Relaxed crystal structures

FeSn2 (I4/mcm), relaxed in r2SCAN:
{"group": "I4/mcm", "cell": {"a": 6.589, "c": 5.311}, "sites": [["Fe", "4a", 0, 0, 0.25], ["Sn", "8h", 0.1611, 0.6611, 0]]}

Mn3Al4 (I4/mmm), relaxed in revTPSS:
{"group": "I4/mmm", "cell": {"a": 2.943, "c": 20.154}, "sites": [["Mn", "2a", 0, 0, 0], ["Mn", "4e", 0, 0, 0.2825], ["Al", "4e", 0, 0, 0.1504], ["Al", "4e", 0, 0, 0.4342]]}

Mn3Al4 (Immm), relaxed in revTPSS:
{"group": "Immm", "cell": {"a": 2.801, "b": 3.353, "c": 19.442}, "sites": [["Mn", "2a", 0, 0, 0], ["Mn", "4i", 0, 0, 0.142], ["Al", "4i", 0, 0, 0.2902], ["Al", "4i", 0, 0, 0.4285]]}
